Relaxed structures from a DFT study of these cases:
- solid Al(iPr-guan)2H; molecular crystal, 4 formula units per primitive cell
- gaseous Al(iPr-guan)2H; 4 formula units per primitive cell

They can include metastable forms, forms that only their symmetry keeps from distorting, and reference structures, such as a clean host or a free molecule. Many lattices were held, and may come from another functional.

The crystal (AlC18H41N6), relaxed in rev-vdW-DF2 with the lattice free:
{"group": "P2_1/c", "cell": {"a": 13.367, "b": 8.946, "c": 18.686, "beta": 98.59}, "sites": [["Al", "4e", 0.2457, 0.0367, 0.2006], ["C", "4e", 0.0186, 0.136, 0.9032], ["C", "4e", 0.0417, 0.6276, 0.249], ["C", "4e", 0.089, 0.6986, 0.6138], ["C", "4e", 0.0922, 0.1883, 0.6019], ["C", "4e", 0.1414, 0.6817, 0.5467], ["C", "4e", 0.1829, 0.5706, 0.8836], ["C", "4e", 0.185, 0.7009, 0.738], ["C", "4e", 0.1956, 0.2105, 0.578], ["C", "4e", 0.2149, 0.5614, 0.3037], ["C", "4e", 0.2665, 0.0809, 0.6048], ["C", "4e", 0.2794, 0.6199, 0.8546], ["C", "4e", 0.3225, 0.153, 0.9702], ["C", "4e", 0.3312, 0.1021, 0.1001], ["C", "4e", 0.3654, 0.5105, 0.8793], ["C", "4e", 0.4121, 0.7376, 0.6276], ["C", "4e", 0.4535, 0.5862, 0.6566], ["C", "4e", 0.484, 0.1864, 0.0512], ["C", "4e", 0.4843, 0.104, 0.7684], ["H", "4e", 0.0035, 0.223, 0.2739], ["H", "4e", 0.0159, 0.016, 0.9164], ["H", "4e", 0.0188, 0.6016, 0.3019], ["H", "4e", 0.0237, 0.5293, 0.2136], ["H", "4e", 0.0415, 0.2176, 0.0839], ["H", "4e", 0.0563, 0.0843, 0.5789], ["H", "4e", 0.0608, 0.1936, 0.9504], ["H", "4e", 0.0614, 0.1485, 0.8576], ["H", "4e", 0.0844, 0.6805, 0.1253], ["H", "4e", 0.0988, 0.7425, 0.5007], ["H", "4e", 0.1003, 0.1822, 0.6614], ["H", "4e", 0.1203, 0.6499, 0.8679], ["H", "4e", 0.1458, 0.5628, 0.5322], ["H", "4e", 0.1591, 0.0404, 0.3615], ["H", "4e", 0.1838, 0.2083, 0.518], ["H", "4e", 0.1962, 0.5635, 0.9432], ["H", "4e", 0.1978, 0.0543, 0.785], ["H", "4e", 0.2048, 0.5683, 0.3614], ["H", "4e", 0.2188, 0.7264, 0.5565], ["H", "4e", 0.2228, 0.1765, 0.2519], ["H", "4e", 0.2329, 0.5269, 0.0854], ["H", "4e", 0.2511, 0.0908, 0.9662], ["H", "4e", 0.2799, 0.0789, 0.6645], ["H", "4e", 0.2942, 0.5854, 0.2988], ["H", "4e", 0.3021, 0.7304, 0.8787], ["H", "4e", 0.3057, 0.2282, 0.4574], ["H", "4e", 0.3404, 0.091, 0.5858], ["H", "4e", 0.3454, 0.1014, 0.357], ["H", "4e", 0.3574, 0.7192, 0.1613], ["H", "4e", 0.3662, 0.1093, 0.9291], ["H", "4e", 0.3737, 0.7276, 0.5713], ["H", "4e", 0.3793, 0.5032, 0.9389], ["H", "4e", 0.4179, 0.1762, 0.7707], ["H", "4e", 0.436, 0.5454, 0.8606], ["H", "4e", 0.4581, 0.5054, 0.2457], ["H", "4e", 0.4659, 0.6157, 0.4767], ["H", "4e", 0.469, 0.6564, 0.7685], ["H", "4e", 0.4738, 0.6804, 0.1286], ["H", "4e", 0.4855, 0.1994, 0.5287], ["H", "4e", 0.4858, 0.692, 0.3909], ["H", "4e", 0.4953, 0.045, 0.8802], ["N", "4e", 0.147, 0.6255, 0.6772], ["N", "4e", 0.1491, 0.6643, 0.2585], ["N", "4e", 0.2361, 0.1445, 0.1051], ["N", "4e", 0.2644, 0.6272, 0.7752], ["N", "4e", 0.3719, 0.0229, 0.1588], ["N", "4e", 0.3805, 0.1309, 0.0416]]}

A free molecule (1 Al, 18 C, 41 H and 6 N atoms), relaxed in rev-vdW-DF2:
66
pbc="F F F"
H 3.274 2.688 0.686
H 3.628 3.105 2.382
H 2.686 4.237 1.369
H 1.828 2.55 4.131
H 0.166 2.397 3.467
H 1.037 3.952 3.354
H -3.188 -2.793 -0.672
H -3.447 -3.326 -2.353
H -4.483 -2.046 -1.659
H -3.617 -0.808 -3.769
H -2.317 -1.954 -4.209
H -1.916 -0.265 -3.749
H -1.074 2.677 -0.907
H -0.443 1.615 -2.197
H -0.258 3.394 -2.322
H 3.217 2.283 -1.426
H 2.25 3.275 -2.553
H 2.11 1.497 -2.57
H 3.286 0.537 2.842
H 3.02 -1.119 2.234
H 3.203 -0.822 3.99
H -0.481 -1.444 3.686
H 1.041 -2.01 4.417
H 0.726 -2.294 2.681
H -2.496 1.674 0.332
H -1.759 1.069 1.842
H -3.539 1.234 1.71
H -3.054 -2.482 1.452
H -3.965 -1.185 2.277
H -2.212 -1.373 2.553
H 1.972 -0.374 -3.445
H 2.305 -2.069 -3.878
H 2.423 -1.543 -2.174
H -0.826 -3.536 -2.446
H 0.758 -3.485 -1.626
H 0.658 -3.883 -3.368
H 1.21 3.354 -0.295
H 1.061 0.443 4.01
H -3.539 -0.515 -0.08
H -0.132 -1.576 -3.861
H 1.477 -1.8 0.238
N 1.655 2.485 2.002
N -2.492 -1.465 -2.137
N 1.122 1.277 -0.012
N 0.678 0.274 1.923
N -1.47 -0.854 -0.044
N -0.158 -0.909 -1.839
C 2.866 3.167 1.582
C 1.151 2.855 3.309
C -3.455 -2.45 -1.677
C -2.581 -1.112 -3.539
C -0.255 2.538 -1.627
C 2.238 2.374 -1.92
C 2.785 -0.421 3.052
C 0.596 -1.578 3.507
C -2.62 0.966 1.164
C -3.006 -1.437 1.796
C 1.86 -1.415 -3.112
C 0.233 -3.257 -2.566
C 1.094 2.439 -0.903
C 1.263 -0.246 3.168
C -2.706 -0.474 0.644
C 0.388 -1.766 -2.902
C 1.168 1.378 1.333
C -1.404 -1.09 -1.371
Al 0.458 -0.558 0.074

A free molecule (1 Al, 18 C, 41 H and 6 N atoms), relaxed in rev-vdW-DF2:
66
pbc="F F F"
H 3.357 2.608 0.556
H 3.791 3.015 2.237
H 2.843 4.174 1.259
H 2.044 2.515 4.056
H 0.354 2.413 3.457
H 1.267 3.941 3.308
H -2.046 -0.266 -3.694
H -3.754 -0.783 -3.656
H -2.486 -1.954 -4.118
H -3.581 -3.281 -2.207
H -4.576 -1.974 -1.501
H -3.263 -2.727 -0.543
H -0.265 3.402 -2.318
H -1.044 2.721 -0.866
H -0.497 1.631 -2.172
H 3.21 2.199 -1.552
H 2.229 3.222 -2.641
H 2.036 1.448 -2.652
H 3.386 0.467 2.732
H 3.054 -1.181 2.134
H 3.303 -0.89 3.883
H -0.403 -1.412 3.702
H 1.127 -2.017 4.385
H 0.747 -2.295 2.66
H -2.467 1.737 0.374
H -1.685 1.14 1.866
H -3.466 1.335 1.796
H -3.058 -2.392 1.574
H -3.925 -1.068 2.403
H -2.168 -1.28 2.633
H 1.853 -0.43 -3.499
H 2.143 -2.134 -3.927
H 2.319 -1.597 -2.231
H -0.972 -3.531 -2.394
H 0.634 -3.501 -1.617
H 0.48 -3.913 -3.353
H 1.279 3.331 -0.346
H 1.198 0.433 3.973
H -3.558 -0.438 0.027
H -0.282 -1.596 -3.845
H 1.436 -1.823 0.201
N 1.787 2.454 1.936
N -2.591 -1.433 -2.048
N 1.146 1.258 -0.053
N 0.741 0.273 1.9
N -1.495 -0.815 0.004
N -0.24 -0.911 -1.829
C 3 3.1 1.467
C 1.345 2.84 3.26
C -2.716 -1.099 -3.452
C -3.555 -2.395 -1.545
C -0.259 2.552 -1.617
C 2.215 2.321 -2.007
C 2.866 -0.477 2.959
C 0.663 -1.576 3.489
C -2.573 1.043 1.221
C -2.985 -1.343 1.899
C 1.733 -1.466 -3.154
C 0.088 -3.273 -2.546
C 1.114 2.418 -0.947
C 1.354 -0.262 3.125
C -2.702 -0.403 0.725
C 0.26 -1.788 -2.899
C 1.242 1.36 1.289
C -1.474 -1.066 -1.321
Al 0.441 -0.56 0.062
